Relaxed structures: Pna21 BiInO3(010) on Pn-3m Cu2O(110)

1 cell of BiInO3(010) on 2 of Cu2O(110), with [100] along [1-10]; the film is strained by +1.9% and +0.4% in the plane and −0.8% along its normal. The learned potential PET-MAD placed the film on the substrate, for up to three pairs of terminations. DFT then relaxed up to 6 Å on each side of the interface, with the rest of the substrate held and the rest of the film rigid, and the same atoms of each slab alone.

The interface (14 Bi, 64 Cu, 14 In and 74 O atoms), relaxed in r2SCAN+rVV10:
166
Lattice="0 5.996 0 -8.4796 0 0 0 0 56" pbc="T T F"
Cu -6.662 3.002 7.017
Cu -2.422 3.002 7.017
O -6.235 0.005 7.699
O -1.995 0.005 7.699
O -8.43 3.002 7.67
O -4.191 3.002 7.67
Cu -5.117 1.411 7.828
Cu -0.877 1.411 7.828
Cu -5.115 4.595 7.832
Cu -0.875 4.595 7.832
Cu -7.337 0.005 9.146
Cu -3.097 0.005 9.146
Cu -7.556 2.997 9.333
Cu -3.316 2.997 9.333
O -8.429 0.005 10.646
O -4.189 0.005 10.646
Cu -5.24 1.518 10.689
Cu -1 1.518 10.689
O -6.327 3.004 10.713
O -2.087 3.004 10.713
Cu -5.236 4.486 10.684
Cu -0.996 4.486 10.684
Cu -7.42 0 12.168
Cu -3.18 0 12.168
Cu -7.42 2.998 12.168
Cu -3.18 2.998 12.168
O -6.36 0 13.667
O -2.12 0 13.667
Cu -5.3 1.499 13.667
Cu -1.06 1.499 13.667
O -4.24 2.998 13.667
O 0 2.998 13.667
Cu -5.3 4.497 13.667
Cu -1.06 4.497 13.667
Cu -7.42 0 15.166
Cu -3.18 0 15.166
Cu -7.42 2.998 15.166
Cu -3.18 2.998 15.166
O -4.24 0 16.665
O 0 0 16.665
Cu -5.3 1.499 16.665
Cu -1.06 1.499 16.665
O -6.36 2.998 16.665
O -2.12 2.998 16.665
Cu -5.3 4.497 16.665
Cu -1.06 4.497 16.665
Cu -7.42 0 18.164
Cu -3.18 0 18.164
Cu -7.42 2.998 18.164
Cu -3.18 2.998 18.164
O -6.36 0 19.663
O -2.12 0 19.663
Cu -5.3 1.499 19.663
Cu -1.06 1.499 19.663
O -4.24 2.998 19.663
O 0 2.998 19.663
Cu -5.3 4.497 19.663
Cu -1.06 4.497 19.663
Cu -7.42 0 21.162
Cu -3.18 0 21.162
Cu -7.42 2.998 21.162
Cu -3.18 2.998 21.162
O -4.24 0 22.661
O 0 0 22.661
Cu -5.3 1.499 22.661
Cu -1.06 1.499 22.661
O -6.36 2.998 22.661
O -2.12 2.998 22.661
Cu -5.3 4.497 22.661
Cu -1.06 4.497 22.661
Cu -7.42 0 24.16
Cu -3.18 0 24.16
Cu -7.42 2.998 24.16
Cu -3.18 2.998 24.16
O -6.148 0 25.478
O -2 0.005 25.538
Cu -5.129 1.526 25.596
Cu -0.948 1.524 25.569
Cu -5.14 4.458 25.613
Cu -0.955 4.473 25.581
O -8.338 2.999 25.766
O -4.046 2.993 25.811
Cu -7.479 0.009 26.73
Cu -3.29 5.995 26.853
Cu -7.593 2.933 27.49
Cu -3.295 2.918 27.535
O -0.411 5.904 27.911
O -4.606 5.902 28.169
Cu -1.315 1.448 28.421
Cu -5.533 4.269 28.421
Cu -1.288 4.298 28.402
Cu -5.612 1.419 28.525
O -6.616 2.853 29.107
O -2.271 2.852 29.131
Cu -7.587 5.688 29.172
Cu -3.2 5.806 29.342
O -1.932 5.333 30.564
O -6.812 5.422 30.78
O -4.587 3.797 31.154
In -6.71 3.351 31.284
In -2.524 3.475 31.336
Bi -0.605 0.824 31.497
Bi -4.916 5.96 31.627
O -0.297 3.21 31.929
O -2.502 1.564 32.312
O -6.188 1.73 32.527
O -6.019 4.852 33.22
O -2.541 4.521 33.319
O -0.315 0.25 33.583
Bi -0.64 3.868 34.121
In -2.501 0.532 34.229
Bi -4.835 3.173 34.199
In -6.772 0.575 34.263
O -4.52 0.838 34.831
O -6.771 2.566 35.108
O -1.808 2.301 35.286
O -1.815 5.308 35.903
O -6.748 5.529 36.094
O -4.511 3.802 36.375
Bi -4.824 0.158 36.978
Bi -0.592 0.921 37.004
In -6.707 3.519 37.003
In -2.473 3.54 36.982
O -0.272 3.252 37.615
O -2.513 1.523 37.889
O -6.04 1.759 38.081
O -6.036 4.757 38.688
O -2.511 4.52 38.883
O -0.27 0.252 39.157
In -6.706 0.521 39.768
In -2.474 0.54 39.79
Bi -4.824 3.157 39.795
Bi -0.593 3.917 39.771
O -4.511 0.805 40.397
O -6.751 2.533 40.675
O -1.817 2.31 40.868
O -1.815 5.308 41.477
O -6.748 5.529 41.669
O -4.511 3.802 41.949
Bi -4.824 0.158 42.553
Bi -0.592 0.921 42.579
In -6.707 3.519 42.578
In -2.473 3.54 42.557
O -0.272 3.252 43.189
O -2.513 1.523 43.464
O -6.04 1.759 43.655
O -6.045 4.833 44.261
O -2.52 4.527 44.462
O -0.241 0.226 44.684
Bi -4.808 3.225 45.283
Bi -0.502 3.951 45.301
In -2.528 0.532 45.362
In -6.713 0.582 45.408
O -6.813 2.67 46.044
O -4.537 0.958 46.141
O -1.659 2.189 46.403
O -1.878 5.46 47.083
O -4.549 3.992 47.317
O -6.85 5.697 47.366
In -6.794 3.671 47.941
In -2.539 3.657 47.879
Bi -4.861 0.61 48.311
Bi -0.831 1.187 48.284
O -0.386 3.35 48.415
O -2.792 1.83 48.876
O -6.106 2.083 49.002

The strained slab of Pna21 BiInO3(010) alone (14 Bi, 14 In and 42 O atoms), relaxed in r2SCAN+rVV10:
70
Lattice="0 5.996 0 -8.4796 0 0 0 0 32" pbc="T T F"
O -1.842 4.964 6.779
O -7.03 5.228 6.914
O -4.622 3.717 7.343
Bi -0.604 0.442 7.476
Bi -5.069 5.869 7.496
In -2.553 3.389 7.843
In -6.77 3.398 7.912
O -2.603 1.362 8.419
O -0.3 3.077 8.468
O -6.117 1.591 8.698
O -5.893 4.86 9.375
O -0.29 0.105 9.635
O -2.565 4.394 9.728
In -6.755 0.523 10.419
In -2.467 0.477 10.369
Bi -4.732 3.101 10.498
Bi -0.565 3.828 10.495
O -4.478 0.839 11.09
O -6.747 2.527 11.315
O -1.802 2.227 11.514
O -1.806 5.303 12.123
O -6.739 5.524 12.315
O -4.502 3.797 12.595
Bi -4.815 0.153 13.199
Bi -0.583 0.916 13.225
In -6.698 3.514 13.224
In -2.464 3.534 13.203
O -0.263 3.247 13.835
O -2.504 1.518 14.11
O -6.031 1.754 14.301
O -6.027 4.752 14.908
O -2.502 4.515 15.104
O -0.261 0.247 15.378
In -6.697 0.516 15.989
In -2.465 0.535 16.011
Bi -4.815 3.152 16.015
Bi -0.584 3.912 15.992
O -4.502 0.8 16.618
O -6.742 2.528 16.895
O -1.808 2.305 17.089
O -1.806 5.303 17.698
O -6.739 5.524 17.89
O -4.502 3.797 18.17
Bi -4.815 0.153 18.774
Bi -0.583 0.916 18.8
In -6.698 3.514 18.799
In -2.464 3.534 18.777
O -0.263 3.247 19.41
O -2.504 1.518 19.685
O -6.031 1.754 19.876
O -6.035 4.828 20.481
O -2.511 4.522 20.683
O -0.232 0.22 20.905
Bi -4.799 3.22 21.504
Bi -0.493 3.947 21.521
In -2.519 0.527 21.583
In -6.704 0.577 21.629
O -6.804 2.665 22.265
O -4.528 0.953 22.362
O -1.65 2.184 22.624
O -1.869 5.455 23.304
O -4.54 3.987 23.538
O -6.841 5.692 23.587
In -2.53 3.652 24.1
In -6.785 3.666 24.162
Bi -4.852 0.605 24.532
Bi -0.822 1.182 24.505
O -0.377 3.345 24.636
O -2.783 1.825 25.097
O -6.097 2.078 25.222
